Relaxed structures: PtPd3Bi8

One point defect at a time was put into PtPd3Bi8: Bi-on-Pd antisite; Pt-on-Bi antisite (next to 1 Bi and 3 Pd); Bi interstitial. The perfect cell has 24 atoms. Its lattice was held, and the atoms relaxed.

PtPd3Bi8 (R-3), relaxed in PBEsol:
{"group": "R-3", "cell": {"a": 9.468, "c": 11.704}, "sites": [["Bi", "6c", 0, 0, 0.1313], ["Bi", "18f", 0.0095, 0.7552, 0.6239], ["Pd", "9d", 0, 0.5, 0.5], ["Pt", "3b", 0, 0, 0.5]]}

A neutral Bi-on-Pd antisite in PtPd3Bi8 (R-3), 24-atom cell, relaxed in r2SCAN:
24
Lattice="-9.5496 0 0 -4.7748 8.2702 0 4.7748 2.7567 -7.8767" pbc="T T T"
Bi -6.937 8.318 -7.522
Bi -3.66 6.178 -7.369
Bi -3.534 10.305 -7.373
Bi -4.774 3.028 -6.417
Pd -2.387 4.135 -5.908
Pd 2.387 4.135 -5.908
Pt -4.775 8.27 -5.908
Bi 0 8.27 -5.908
Bi -0.001 5.243 -5.398
Bi -1.115 2.093 -4.446
Bi -6.016 6.235 -4.442
Bi -2.612 8.222 -4.293
Bi -7.153 2.839 -3.443
Bi -3.526 4.781 -3.435
Bi -8.286 8.998 -3.215
Bi -9.536 5.51 -2.378
Pt -4.775 2.757 -1.969
Pd 0 2.757 -1.969
Pd -7.162 6.892 -1.969
Pd -2.387 6.892 -1.969
Bi -4.789 8.274 -1.56
Bi -6.039 4.786 -0.723
Bi -6.023 0.732 -0.503
Bi -2.397 2.675 -0.496

A neutral Bi-on-Pd antisite in PtPd3Bi8 (R-3), 24-atom cell, relaxed in PBEsol:
24
Lattice="-9.4679 0 0 -4.7339 8.1994 0 4.7339 2.7331 -7.8027" pbc="T T T"
Bi -6.882 8.253 -7.451
Bi -3.64 6.113 -7.294
Bi -3.493 10.216 -7.303
Bi -4.734 2.999 -6.345
Pd -2.367 4.1 -5.852
Pd 2.367 4.1 -5.852
Pt -4.734 8.199 -5.852
Bi 0 8.199 -5.852
Bi 0 5.2 -5.359
Bi -1.094 2.087 -4.41
Bi -5.975 6.183 -4.401
Bi -2.586 8.146 -4.254
Bi -7.098 2.836 -3.404
Bi -3.475 4.735 -3.397
Bi -8.221 8.912 -3.182
Bi -9.455 5.465 -2.339
Pt -4.734 2.733 -1.951
Pd 0 2.733 -1.951
Pd -7.101 6.833 -1.951
Pd -2.367 6.833 -1.951
Bi -4.747 8.201 -1.562
Bi -5.981 4.753 -0.719
Bi -5.993 0.731 -0.504
Bi -2.37 2.631 -0.497

A neutral Pt-on-Bi antisite (next to 1 Bi and 3 Pd) in PtPd3Bi8 (R-3), 24-atom cell, relaxed in r2SCAN:
{"group": "R3", "cell": {"a": 9.55, "c": 23.63}, "sites": [["Bi", "3a", 0, 0, 0.046], ["Bi", "3a", 0, 0, 0.4361], ["Bi", "3a", 0, 0, 0.5664], ["Bi", "9b", 0.0016, 0.7536, 0.6896], ["Bi", "9b", 0.0115, 0.7596, 0.1873], ["Bi", "9b", 0.0877, 0.4066, 0.9775], ["Bi", "9b", 0.0911, 0.4182, 0.4824], ["Pd", "9b", 0.0019, 0.4983, 0.7496], ["Pd", "9b", 0.1616, 0.825, 0.5857], ["Pt", "3a", 0, 0, 0.2502], ["Pt", "3a", 0, 0, 0.7518], ["Pt", "3a", 0, 0, 0.9334]]}

A neutral Pt-on-Bi antisite (next to 1 Bi and 3 Pd) in PtPd3Bi8 (R-3), 24-atom cell, relaxed in PBEsol:
{"group": "R3", "cell": {"a": 9.468, "c": 23.408}, "sites": [["Bi", "3a", 0, 0, 0.4329], ["Bi", "3a", 0, 0, 0.5647], ["Bi", "3a", 0, 0, 0.9568], ["Bi", "9b", 0.0074, 0.2488, 0.1834], ["Bi", "9b", 0.0186, 0.2644, 0.6895], ["Bi", "9b", 0.0862, 0.668, 0.9764], ["Bi", "9b", 0.0951, 0.6814, 0.479], ["Pd", "9b", 0.0033, 0.5108, 0.7474], ["Pd", "9b", 0.1644, 0.3366, 0.5834], ["Pt", "3a", 0, 0, 0.0717], ["Pt", "3a", 0, 0, 0.2476], ["Pt", "3a", 0, 0, 0.7489]]}

A neutral Bi interstitial in PtPd3Bi8 (R-3), 24-atom cell, relaxed in r2SCAN (doubtful: the cells may differ in a second way, such as a distortion that only some of them made, so their differences needn't come from the stated change):
25
Lattice="-9.5496 0 0 -4.7748 8.2702 0 4.7748 2.7567 -7.8767" pbc="T T T"
Bi -7.625 8.235 -7.541
Bi -2.41 10.083 -7.275
Pt -4.917 8.811 -6.98
Bi -4.907 5.997 -6.907
Pd -2.416 4.59 -6.316
Pd -0.521 8.305 -6.14
Pd -7.114 4.301 -5.991
Bi -4.547 2.784 -5.51
Bi 0.054 5.662 -5.446
Bi -1.347 2.054 -4.985
Bi -3.104 7.881 -4.805
Bi -7.734 2.626 -3.72
Bi -6.045 5.501 -3.667
Bi -9.661 8.54 -3.356
Bi -2.66 4.696 -3.34
Pt -5.06 3.05 -2.68
Bi -6.574 8.391 -2.579
Pd -0.578 2.822 -2.236
Pd -11.711 7.039 -1.971
Bi -9.195 5.408 -1.85
Pd -5.038 6.553 -1.017
Bi -8.56 0.775 -0.932
Bi -3.007 2.529 -0.747
Bi -6.359 3.95 -0.371
Bi -5.496 0.363 -0.125

A neutral Bi interstitial in PtPd3Bi8 (R-3), 24-atom cell, relaxed in PBEsol (doubtful: the cells may differ in a second way, such as a distortion that only some of them made, so their differences needn't come from the stated change):
25
Lattice="-9.4679 0 0 -4.7339 8.1994 0 4.7339 2.7331 -7.8027" pbc="T T T"
Bi -7.547 8.173 -7.429
Bi -2.378 9.99 -7.263
Bi -4.885 5.956 -6.906
Pt -4.861 8.761 -6.892
Pd -2.404 4.6 -6.209
Pd -0.526 8.225 -6.1
Pd -7.044 4.251 -5.961
Bi -4.528 2.779 -5.47
Bi 0.078 5.602 -5.336
Bi -1.326 2.099 -4.929
Bi -3.09 7.726 -4.763
Bi -7.658 2.576 -3.703
Bi -6.017 5.449 -3.644
Bi -2.666 4.654 -3.261
Bi -9.592 8.465 -3.34
Pt -5.024 3.018 -2.632
Bi -6.503 8.325 -2.567
Pd -0.546 2.797 -2.194
Bi -9.095 5.394 -1.852
Pd -11.602 6.994 -1.939
Pd -4.959 6.423 -1.073
Bi -8.504 0.746 -0.902
Bi -2.979 2.492 -0.737
Bi -6.358 3.913 -0.364
Bi -5.436 0.417 -0.117
